Relaxed surfaces of Pd5ZnI (P4/mmm)

Miller indices refer to the conventional cell with roughly a = 4.0 Å, c = 7.7 Å. A slab's termination, or an adsorbate's site, needn't be the most stable one. Unless it was free, the lattice is the bulk crystal's, which may come from another functional.

A (001) slab (4 I, 20 Pd and 4 Zn atoms), relaxed in r2SCAN:
28
Lattice="5.6736 0 0 0 5.6736 0 0 0 29.3423" pbc="T T F"
I 0 0 7.279
Pd 1.44 1.44 9.098
Pd 4.234 1.44 9.098
Pd 1.44 4.234 9.098
Pd 4.234 4.234 9.098
Pd 0 0 10.925
Zn 2.837 0 10.869
Zn 0 2.837 10.869
Pd 2.837 2.837 10.902
Pd 1.411 1.411 12.724
Pd 4.262 1.411 12.724
Pd 1.411 4.262 12.724
Pd 4.262 4.262 12.724
I 2.837 2.837 14.61
I 0 0 14.733
Pd 1.425 1.425 16.618
Pd 4.248 1.425 16.618
Pd 1.425 4.248 16.618
Pd 4.248 4.248 16.618
Pd 0 0 18.44
Pd 2.837 2.837 18.417
Zn 2.837 0 18.474
Zn 0 2.837 18.474
Pd 1.397 1.397 20.245
Pd 4.277 1.397 20.245
Pd 1.397 4.277 20.245
Pd 4.277 4.277 20.245
I 2.837 2.837 22.064

A (110) slab (8 I, 40 Pd and 8 Zn atoms), relaxed in r2SCAN:
56
Lattice="7.5311 0 0 0 11.3472 0 0 0 25.6272" pbc="T T F"
I 3.766 11.346 7.082
Zn 0 9.059 7.608
Pd 0 0.205 7.941
Pd 1.363 7.064 8.401
Pd 6.168 7.064 8.401
Pd 1.327 4.308 8.489
Pd 6.205 4.308 8.489
Pd 2.065 9.96 8.804
Pd 5.466 9.96 8.804
Pd 2.235 1.399 8.857
Pd 5.296 1.399 8.857
I 3.766 3.569 9.198
I 3.766 7.865 9.272
Pd 0 2.526 10.051
Zn 0 5.734 10.13
Pd 0 8.601 10.191
Zn 0 11.259 10.364
Pd 1.83 4.169 11.254
Pd 5.701 4.169 11.254
Pd 1.971 7.077 11.298
Pd 5.56 7.077 11.298
Pd 1.933 1.387 11.534
Pd 5.598 1.387 11.534
Pd 1.911 9.84 11.589
Pd 5.621 9.84 11.589
Pd 0 5.676 12.668
Zn 0 2.774 12.757
I 3.766 5.588 12.777
Zn 0 8.447 12.871
I 3.766 11.262 12.85
Pd 0 0.003 12.96
Pd 1.911 4.167 14.039
Pd 5.621 4.167 14.039
Pd 1.933 7.061 14.094
Pd 5.598 7.061 14.094
Pd 1.971 1.404 14.33
Pd 5.56 1.404 14.33
Pd 1.83 9.843 14.373
Pd 5.701 9.843 14.373
Zn 0 5.585 15.263
Pd 0 2.927 15.436
Zn 0 0.06 15.497
Pd 0 8.199 15.576
I 3.766 2.191 16.355
I 3.766 9.242 16.429
Pd 2.065 4.286 16.823
Pd 5.466 4.286 16.823
Pd 2.235 7.073 16.77
Pd 5.296 7.073 16.77
Pd 1.327 9.981 17.138
Pd 6.205 9.981 17.138
Pd 1.363 1.391 17.226
Pd 6.168 1.391 17.226
Pd 0 5.879 17.686
Zn 0 3.386 18.019
I 3.766 5.672 18.545

A (100) slab (8 I, 40 Pd and 8 Zn atoms), relaxed in r2SCAN:
56
Lattice="4.0119 0 0 0 15.0623 0 0 0 30.3274" pbc="T T F"
Pd 0 6.078 7.286
Pd 0 8.984 7.286
Zn 2.006 7.531 7.645
I 0 3.611 8.537
I 0 11.452 8.537
Pd 2.006 5.532 9.322
Pd 2.006 9.531 9.322
Pd 0 0 9.404
Pd 2.006 1.934 9.364
Pd 2.006 13.128 9.364
Pd 0 7.531 9.523
Zn 2.006 0 11.21
Pd 0 1.885 11.24
Pd 0 5.527 11.225
Zn 2.006 7.531 11.22
Pd 0 9.536 11.225
Pd 0 13.177 11.24
Pd 0 7.531 13.105
Pd 0 0 13.219
Pd 2.006 1.804 13.211
I 0 3.725 13.174
Pd 2.006 5.698 13.157
Pd 2.006 9.364 13.157
I 0 11.337 13.174
Pd 2.006 13.259 13.211
Pd 0 5.722 15.124
Zn 2.006 7.531 15.114
Pd 0 9.34 15.124
Zn 2.006 0 15.214
Pd 0 1.809 15.203
Pd 0 13.253 15.203
Pd 2.006 5.727 17.116
Pd 0 7.531 17.109
Pd 2.006 9.335 17.116
Pd 0 0 17.222
Pd 2.006 1.833 17.17
I 0 3.806 17.154
I 0 11.256 17.154
Pd 2.006 13.229 17.17
Zn 2.006 0 19.107
Pd 0 2.005 19.103
Pd 0 5.646 19.087
Zn 2.006 7.531 19.117
Pd 0 9.416 19.087
Pd 0 13.058 19.103
Pd 0 0 20.805
Pd 0 7.531 20.924
Pd 2.006 2 21.005
Pd 2.006 5.597 20.963
Pd 2.006 9.465 20.963
Pd 2.006 13.063 21.005
I 0 3.92 21.79
I 0 11.142 21.79
Zn 2.006 0 22.682
Pd 0 1.453 23.041
Pd 0 13.609 23.041

A (112) slab (5 I, 25 Pd and 5 Zn atoms), relaxed in r2SCAN:
35
Lattice="5.6736 0 0 0 9.4291 0 0 0 23.4425" pbc="T T F"
I 0 3.167 6.814
Pd 1.342 0.583 7.327
Pd 4.332 0.583 7.327
Pd 1.418 5.516 7.311
Pd 4.256 5.516 7.311
Zn 0 7.742 7.395
Pd 2.837 7.747 7.364
I 2.837 1.441 9.39
Pd 1.393 3.734 9.451
Pd 4.281 3.734 9.451
Zn 2.837 6.017 9.524
Pd 0 6.029 9.564
Pd 1.44 8.358 9.56
Pd 4.233 8.358 9.56
Pd 1.412 1.994 11.672
Pd 4.261 1.994 11.672
Zn 0 4.308 11.721
Pd 2.837 4.308 11.721
I 0 9.023 11.721
Pd 1.412 6.623 11.77
Pd 4.261 6.623 11.77
Pd 1.44 0.259 13.883
Pd 4.233 0.259 13.883
Pd 0 2.588 13.879
Zn 2.837 2.6 13.918
Pd 1.393 4.882 13.992
Pd 4.281 4.882 13.992
I 2.837 7.175 14.053
Zn 0 0.874 16.048
Pd 2.837 0.869 16.078
Pd 1.418 3.1 16.131
Pd 4.256 3.1 16.131
Pd 1.342 8.033 16.115
Pd 4.332 8.033 16.115
I 0 5.45 16.629

A (101) slab (8 I, 40 Pd and 8 Zn atoms), relaxed in r2SCAN:
56
Lattice="4.0119 0 0 0 17.0661 0 0 0 28.4432" pbc="T T F"
Pd 0 0.375 7.602
I 0 3.72 8.112
Pd 0 14.864 8.059
Pd 0 6.436 8.276
I 0 12.152 8.37
Pd 2.006 2.062 8.824
Zn 2.006 16.331 8.957
Zn 2.006 7.606 9.126
Pd 2.006 10.585 9.217
Pd 2.006 13.597 9.715
Pd 2.006 4.937 9.795
Pd 0 8.96 9.808
Pd 0 0.842 10.108
Pd 0 15.18 10.671
Pd 0 6.476 10.925
Pd 0 3.886 11.528
Pd 0 12.626 11.527
Pd 2.006 8.203 11.646
Pd 2.006 16.742 11.624
I 0 10.022 12.356
Zn 2.006 14.16 12.374
Zn 2.006 5.624 12.471
I 0 1.443 12.603
Pd 2.006 11.692 13.332
Pd 0 15.724 13.254
Pd 2.006 3.177 13.416
Pd 0 7.405 13.434
Pd 0 4.82 14.182
Pd 0 13.234 14.261
Pd 0 10.65 15.009
Pd 2.006 14.877 15.027
Pd 2.006 6.363 15.111
Pd 0 2.331 15.189
I 0 16.611 15.84
Zn 2.006 12.43 15.972
Zn 2.006 3.894 16.069
I 0 8.032 16.087
Pd 2.006 1.312 16.819
Pd 2.006 9.852 16.797
Pd 0 5.428 16.916
Pd 0 14.168 16.915
Pd 0 11.578 17.518
Pd 0 2.875 17.772
Pd 0 0.146 18.335
Pd 0 9.094 18.635
Pd 2.006 13.117 18.649
Pd 2.006 4.457 18.728
Pd 2.006 7.47 19.226
Zn 2.006 10.448 19.317
Zn 2.006 1.723 19.487
Pd 2.006 15.992 19.619
I 0 5.902 20.073
Pd 0 11.618 20.167
I 0 14.335 20.331
Pd 0 3.19 20.384
Pd 0 0.613 20.842

A (213) slab (16 I, 80 Pd and 16 Zn atoms), relaxed in r2SCAN with the first 38 atoms held:
112
Lattice="9.4291 0 0 3.4139 17.6138 0 0 0 25.9575" pbc="T T F"
Pd 1.123 2.524 11.106
Pd 2.829 11.331 11.106
Pd 5.705 2.549 11.202
Pd 7.412 11.356 11.202
Pd 3.414 1.166 11.519
Pd 5.121 9.973 11.519
Pd 2.829 8.589 11.836
Pd 4.536 17.396 11.836
Pd 7.412 8.615 11.932
Pd 9.119 17.422 11.932
Zn 5.121 7.231 12.249
I 9.835 7.231 12.249
Zn 6.828 16.038 12.249
I 11.542 16.038 12.249
Pd 2.829 5.848 12.566
Pd 4.536 14.655 12.566
Pd 7.412 5.874 12.662
Pd 9.119 14.68 12.662
Pd 5.121 4.49 12.979
Pd 6.828 13.297 12.979
Pd 2.829 3.107 13.296
Pd 4.536 11.914 13.296
Pd 7.412 3.132 13.392
Pd 9.119 11.939 13.392
I 0.406 1.749 13.709
Zn 5.121 1.749 13.709
I 2.113 10.556 13.709
Zn 6.828 10.556 13.709
Pd 2.829 0.365 14.025
Pd 4.536 9.172 14.025
Pd 7.412 0.391 14.121
Pd 9.119 9.198 14.121
Pd 6.828 7.814 14.438
Pd 8.535 16.621 14.438
Pd 4.536 6.431 14.755
Pd 6.243 15.238 14.755
Pd 9.119 6.456 14.851
Pd 10.826 15.263 14.851
Pd 12.624 17.447 7.433
I 6.119 6.145 7.58
I 7.878 14.83 7.585
Pd 5.54 16.303 7.642
I 6.442 1.362 7.799
Pd 3.574 7.48 7.771
Zn 1.587 5.874 8.021
Zn 3.256 14.959 8.108
Pd 8.843 4.507 8.278
Pd 3.951 4.691 8.335
Pd 5.516 13.586 8.309
Pd 10.023 16.427 8.373
Pd 10.384 13.777 8.48
Pd 3.253 12.225 8.646
Pd 1.762 3.253 8.682
Pd 8.485 7.069 8.722
I 7.949 9.654 8.852
Pd 4.108 1.928 8.993
Pd 5.578 10.93 9.027
Pd 8.75 1.859 9.138
Pd 10.44 10.653 9.217
Zn 1.725 0.605 9.316
Zn 3.481 9.515 9.344
Pd 10.822 8.005 9.478
Pd 5.756 8.063 9.655
Pd 7.495 16.828 9.697
Pd 12.14 16.866 9.888
Pd 5.139 15.481 10.136
Pd 3.536 6.579 10.2
Pd 1.073 5.291 10.436
Pd 5.843 5.297 10.408
Pd 7.465 14.113 10.39
Pd 2.792 14.068 10.517
I 8.068 3.846 10.823
Zn 3.45 3.885 10.786
I 9.749 12.695 10.842
Zn 5.137 12.753 10.809
Zn 6.811 5.034 15.148
I 2.2 5.092 15.116
I 3.881 13.941 15.134
Zn 8.499 13.902 15.171
Pd 9.157 3.719 15.44
Pd 6.106 12.49 15.55
Pd 10.876 12.496 15.521
Pd 4.483 3.674 15.567
Pd 6.81 2.307 15.821
Pd 8.413 11.208 15.757
Pd 9.238 0.921 16.07
Pd 4.454 0.959 16.26
Pd 6.192 9.724 16.303
Pd 10.556 9.782 16.48
Zn 8.468 8.272 16.613
Zn 10.224 17.182 16.641
Pd 1.509 7.134 16.741
Pd 3.199 15.929 16.82
Pd 6.37 6.857 16.93
Pd 7.841 15.859 16.965
I 4 8.133 17.105
Pd 3.464 10.718 17.236
Pd 8.695 5.562 17.311
Pd 10.186 14.534 17.275
Pd 1.565 4.01 17.477
Pd 1.926 1.36 17.585
Pd 6.432 4.201 17.648
Pd 7.998 13.096 17.622
Pd 3.106 13.28 17.68
Zn 8.692 2.828 17.85
Zn 10.361 11.913 17.936
Pd 8.374 10.307 18.186
I 5.506 16.425 18.158
Pd 6.408 1.485 18.315
I 4.071 2.957 18.373
I 5.83 11.642 18.378
Pd 8.754 0.34 18.524

A (312) slab (9 I, 45 Pd and 9 Zn atoms), relaxed in r2SCAN:
63
Lattice="9.4291 0 0 2.6013 10.6926 0 0 0 23.9508" pbc="T T F"
I 9.132 8.505 7.051
Pd 1.919 0.488 7.3
Pd 7.672 3.173 7.396
Pd 8.198 5.863 7.412
Pd 3.76 6.372 7.354
I 4.477 1.565 7.54
Zn 4.605 8.712 7.528
Pd 6.883 0.424 7.941
Pd 11.71 9.57 8.179
Pd 9.929 4.039 8.435
Pd 5.415 4.214 8.396
Pd 6.857 9.596 8.438
Zn 9.297 1.47 8.475
Pd 6.063 6.912 8.619
I 2.899 4.81 9.308
Pd 2.314 2.149 9.496
Pd 8.423 7.526 9.588
Zn 7.708 4.88 9.712
Pd 6.987 2.354 9.759
Pd 3.732 7.596 9.787
Pd 4.405 10.228 9.775
Pd 8.754 0.272 10.711
I 10.772 8.298 10.749
Pd 4.103 0.479 10.766
Pd 5.375 5.598 10.841
Pd 10.037 5.58 10.847
Zn 6.047 8.415 10.796
Pd 9.462 2.902 10.864
Pd 2.423 3.704 11.828
Pd 8.305 9.1 11.847
Zn 1.707 1.09 11.975
I 6.421 1.09 11.975
Pd 7.722 6.436 11.975
Pd 7.139 3.773 12.104
Pd 3.592 9.168 12.123
Pd 5.407 7.293 13.104
Pd 10.069 7.275 13.11
Pd 5.982 9.97 13.087
Pd 8.74 1.701 13.185
Pd 4.089 1.908 13.24
Zn 9.397 4.457 13.154
I 4.673 4.574 13.202
Pd 1.61 2.644 14.175
Pd 2.283 5.276 14.164
Zn 7.736 7.992 14.239
Pd 8.458 10.519 14.192
Pd 7.021 5.346 14.363
Pd 1.1 0.031 14.455
I 3.117 8.063 14.643
Pd 9.381 5.961 15.332
Zn 3.546 0.71 15.476
Pd 8.587 3.276 15.513
Pd 5.515 8.834 15.516
Pd 10.029 8.658 15.554
Pd 3.735 3.302 15.772
Pd 5.96 1.756 16.009
I 8.366 0.615 16.411
Zn 1.411 4.16 16.422
Pd 7.246 7.01 16.539
Pd 2.256 6.501 16.596
Pd 7.772 9.7 16.554
Pd 1.495 1.691 16.651
I 6.312 4.367 16.899

A (221) slab (16 I, 80 Pd and 16 Zn atoms), relaxed in r2SCAN with the first 40 atoms held:
112
Lattice="5.6736 0 0 0 30.6542 0 0 0 25.4312" pbc="T T F"
Pd 1.418 12.77 10.988
Pd 4.255 12.77 10.988
Pd 1.418 28.098 10.988
Pd 4.255 28.098 10.988
Zn 0 6.876 11.322
Pd 2.837 6.876 11.322
Pd 0 22.203 11.322
Zn 2.837 22.203 11.322
Pd 1.418 0.982 11.655
Pd 4.255 0.982 11.655
Pd 1.418 16.309 11.655
Pd 4.255 16.309 11.655
I 2.837 10.576 12.019
I 0 25.904 12.019
Pd 1.418 4.844 12.382
Pd 4.255 4.844 12.382
Pd 1.418 20.171 12.382
Pd 4.255 20.171 12.382
Zn 0 14.277 12.716
Pd 2.837 14.277 12.716
Pd 0 29.604 12.716
Zn 2.837 29.604 12.716
Pd 1.418 8.383 13.049
Pd 4.255 8.383 13.049
Pd 1.418 23.71 13.049
Pd 4.255 23.71 13.049
I 0 2.65 13.413
I 2.837 17.978 13.413
Pd 1.418 12.245 13.776
Pd 4.255 12.245 13.776
Pd 1.418 27.572 13.776
Pd 4.255 27.572 13.776
Pd 0 6.351 14.109
Zn 2.837 6.351 14.109
Zn 0 21.678 14.109
Pd 2.837 21.678 14.109
Pd 1.418 0.457 14.443
Pd 4.255 0.457 14.443
Pd 1.418 15.784 14.443
Pd 4.255 15.784 14.443
I 0 11.651 6.668
Pd 0 0.104 7.338
Zn 2.837 0.053 7.446
I 0 3.857 7.722
Pd 1.347 24.624 7.683
Pd 4.327 24.624 7.683
I 2.837 18.952 7.775
Pd 1.509 9.945 7.969
Pd 4.164 9.945 7.969
Pd 1.385 28.671 8.193
Pd 4.289 28.671 8.193
Pd 1.506 12.941 8.387
Pd 4.167 12.941 8.387
Pd 0 7.643 8.622
Zn 2.837 7.692 8.716
Zn 0 22.677 8.74
Pd 2.837 22.651 8.74
I 2.837 26.54 8.783
Pd 1.406 1.671 8.911
Pd 4.268 1.671 8.911
Pd 1.463 16.807 8.925
Pd 4.211 16.807 8.925
Pd 1.414 5.519 9.491
Pd 4.26 5.519 9.491
Pd 1.427 20.593 9.582
Pd 4.247 20.593 9.582
Pd 0 14.76 9.906
Zn 2.837 14.763 9.863
Zn 0 30.166 9.939
Pd 2.837 30.169 9.963
Pd 1.372 9.067 10.42
Pd 4.301 9.067 10.42
Pd 1.441 24.323 10.361
Pd 4.232 24.323 10.361
I 2.837 3.294 10.546
I 0 18.47 10.592
I 2.837 25.411 14.839
I 0 9.933 14.886
Pd 1.465 4.159 15.011
Pd 4.209 4.159 15.011
Pd 1.395 19.558 15.07
Pd 4.278 19.558 15.07
Pd 0 13.712 15.468
Zn 2.837 13.715 15.492
Pd 2.837 29.121 15.526
Zn 0 29.118 15.568
Pd 1.41 23.288 15.849
Pd 4.264 23.288 15.849
Pd 1.423 7.708 15.941
Pd 4.251 7.708 15.941
Pd 1.431 11.555 16.52
Pd 4.243 11.555 16.52
Pd 1.374 27.075 16.506
Pd 4.3 27.075 16.506
I 0 17.342 16.648
Zn 0 5.535 16.715
Pd 0 21.23 16.692
Zn 2.837 21.204 16.691
Pd 2.837 5.584 16.809
Pd 1.33 0.286 17.044
Pd 4.343 0.286 17.044
Pd 1.452 15.21 17.238
Pd 4.222 15.21 17.238
Pd 1.327 3.282 17.462
Pd 4.346 3.282 17.462
I 2.837 9.37 17.709
Pd 1.49 19.257 17.748
Pd 4.183 19.257 17.748
I 0 24.929 17.657
Zn 0 13.174 17.985
Pd 2.837 13.123 18.093
I 2.837 1.576 18.763

A (210) slab (12 I, 60 Pd and 12 Zn atoms), relaxed in r2SCAN:
84
Lattice="8.9708 0 0 0 15.0623 0 0 0 25.0449" pbc="T T F"
Pd 1.786 6.1 7.344
Pd 1.786 8.962 7.344
Zn 6.547 7.531 7.504
I 0.211 3.831 7.821
I 0.211 11.231 7.821
Pd 4.449 6.178 7.853
Pd 4.449 8.884 7.853
Pd 4.117 1.332 8.195
Pd 4.117 13.731 8.195
Pd 8.822 7.531 8.439
Pd 8.526 0 8.669
I 5.026 3.745 8.725
I 5.026 11.317 8.725
Zn 2.148 0 9.016
Pd 7.192 5.448 8.954
Pd 7.192 9.614 8.954
Zn 2.702 7.531 9.211
Pd 7.238 2.387 9.341
Pd 7.238 12.675 9.341
Pd 5.694 0 9.886
Pd 0.89 2.038 9.861
Pd 0.947 5.529 9.899
Pd 5.596 7.531 9.911
Pd 0.947 9.533 9.899
Pd 0.89 13.025 9.861
Pd 3.769 5.642 10.661
Pd 3.769 9.42 10.661
Pd 3.569 1.514 10.802
Pd 3.569 13.549 10.802
Zn 8.182 7.531 10.875
Zn 7.967 0 11.028
Pd 1.473 0 11.641
Pd 6.379 5.695 11.635
Pd 1.805 7.531 11.579
Pd 6.379 9.367 11.635
Pd 6.127 1.881 11.722
I 2.085 3.714 11.66
I 2.085 11.349 11.66
Pd 6.127 13.182 11.722
Zn 4.483 7.531 12.356
Pd 8.85 2.058 12.508
Pd 0.121 5.473 12.537
Pd 0.121 9.589 12.537
Pd 8.85 13.004 12.508
Zn 4.487 0 12.689
Pd 2.844 5.65 13.323
Pd 2.844 9.412 13.323
Pd 2.592 1.836 13.41
I 6.886 3.817 13.385
Pd 7.498 7.531 13.404
I 6.886 11.245 13.385
Pd 2.592 13.227 13.41
Pd 7.165 0 13.466
Zn 1.004 7.531 14.017
Zn 0.788 0 14.17
Pd 5.402 6.017 14.243
Pd 5.402 9.045 14.243
Pd 5.202 1.889 14.384
Pd 5.202 13.173 14.384
Pd 3.375 0 15.134
Pd 8.024 2.002 15.146
Pd 8.024 13.06 15.146
Pd 8.081 5.493 15.184
Pd 3.276 7.531 15.159
Pd 8.081 9.569 15.184
Pd 1.733 5.144 15.704
Pd 1.733 9.918 15.704
Zn 6.269 0 15.834
Zn 6.823 7.531 16.029
Pd 1.779 2.083 16.091
Pd 1.779 12.979 16.091
I 3.945 3.786 16.32
I 3.945 11.276 16.32
Pd 0.444 7.531 16.376
Pd 0.148 0 16.605
Pd 4.854 6.199 16.85
Pd 4.854 8.863 16.85
Pd 4.522 1.353 17.192
I 8.76 3.7 17.224
I 8.76 11.362 17.224
Pd 4.522 13.709 17.192
Zn 2.424 0 17.541
Pd 7.185 1.431 17.701
Pd 7.185 13.631 17.701

A (221) slab (8 I, 40 Pd and 8 Zn atoms), relaxed in r2SCAN with the first 21 atoms held:
56
Lattice="5.6736 0 0 2.8368 15.3271 0 0 0 25.098" pbc="T T F"
I 2.837 3.175 10.625
Pd 4.255 12.77 10.988
Pd 7.092 12.77 10.988
Pd 2.837 6.876 11.322
Zn 5.674 6.876 11.322
Pd 1.418 0.982 11.655
Pd 4.255 0.982 11.655
I 2.837 10.576 12.019
Pd 1.418 4.844 12.382
Pd 4.255 4.844 12.382
Pd 2.837 14.277 12.716
Zn 5.674 14.277 12.716
Pd 4.255 8.383 13.049
Pd 7.092 8.383 13.049
I 5.674 2.65 13.413
Pd 4.255 12.245 13.776
Pd 7.092 12.245 13.776
Zn 2.837 6.351 14.109
Pd 5.674 6.351 14.109
Pd 1.418 0.457 14.443
Pd 4.255 0.457 14.443
Pd 5.674 0.09 7.303
Zn 2.837 0.031 7.429
I 5.674 3.772 7.694
Pd 4.182 9.347 7.684
Pd 7.165 9.347 7.684
Pd 4.219 13.335 8.186
Pd 7.128 13.335 8.186
Zn 2.837 7.381 8.728
Pd 5.674 7.35 8.714
I 5.674 11.224 8.833
Pd 1.408 1.643 8.898
Pd 4.265 1.643 8.898
Pd 1.414 5.297 9.574
Pd 4.259 5.297 9.574
Zn 2.837 14.833 9.928
Pd 5.674 14.833 9.958
Pd 4.278 8.993 10.356
Pd 7.069 8.993 10.356
I 5.674 9.947 14.889
Pd 1.465 4.159 15.006
Pd 4.209 4.159 15.006
Pd 5.674 13.781 15.53
Zn 2.837 13.784 15.581
Pd 4.246 7.728 15.936
Pd 7.101 7.728 15.936
Pd 4.203 11.701 16.468
Pd 7.144 11.701 16.468
Zn 5.674 5.548 16.708
Pd 2.837 5.595 16.797
Pd 1.331 0.299 17.041
Pd 4.343 0.299 17.041
Pd 1.327 3.296 17.46
Pd 4.347 3.296 17.46
I 2.837 9.507 17.624
I 2.837 1.588 18.758

A (223) slab (9 I, 45 Pd and 9 Zn atoms), relaxed in r2SCAN with the first 24 atoms held:
63
Lattice="5.6736 0 0 2.8368 17.3003 0 0 0 25.1261" pbc="T T F"
Pd 4.255 12.244 10.577
Pd 7.092 12.244 10.577
I 5.674 9.835 10.845
Pd 1.418 7.427 11.113
Pd 4.255 7.427 11.113
Pd 2.837 5.161 11.462
Zn 5.674 5.161 11.462
Pd 1.418 2.896 11.812
Pd 4.255 2.896 11.812
I 5.674 0.487 12.08
Pd 4.255 15.379 12.348
Pd 7.092 15.379 12.348
Zn 2.837 13.114 12.697
Pd 5.674 13.114 12.697
Pd 4.255 10.849 13.046
Pd 7.092 10.849 13.046
I 2.837 8.44 13.315
Pd 1.418 6.031 13.583
Pd 4.255 6.031 13.583
Zn 2.837 3.766 13.932
Pd 5.674 3.766 13.932
Pd 1.418 1.501 14.281
Pd 4.255 1.501 14.281
I 5.674 16.392 14.55
I 5.674 3.297 7.102
Pd 1.353 0.855 7.597
Pd 4.321 0.855 7.597
Zn 2.837 15.912 7.924
Pd 5.674 15.911 7.906
I 2.837 11.285 8.045
Pd 4.26 13.676 8.141
Pd 7.088 13.676 8.141
Pd 1.481 8.849 8.769
Pd 4.192 8.849 8.769
Zn 2.837 6.586 9.049
Pd 5.674 6.572 9.005
Pd 1.414 4.35 9.284
Pd 4.259 4.35 9.284
I 2.837 1.997 9.619
Pd 4.274 16.824 9.995
Pd 7.073 16.824 9.995
Zn 5.674 14.493 10.237
Pd 2.837 14.51 10.266
Pd 4.222 14.14 14.825
Pd 7.126 14.14 14.825
Pd 2.837 11.857 15.104
Zn 5.674 11.884 15.104
Pd 4.274 9.492 15.379
Pd 7.073 9.492 15.379
Pd 1.443 4.475 16.076
Pd 4.23 4.475 16.076
Pd 2.837 2.247 16.4
Zn 5.674 2.261 16.357
I 5.674 6.708 16.454
Pd 4.179 17.278 16.612
Pd 7.168 17.278 16.612
Pd 4.255 12.868 17.239
Pd 7.092 12.868 17.239
Zn 2.837 10.625 17.416
Pd 5.674 10.651 17.374
Pd 1.485 8.459 17.833
Pd 4.188 8.459 17.833
I 2.837 15.115 17.813
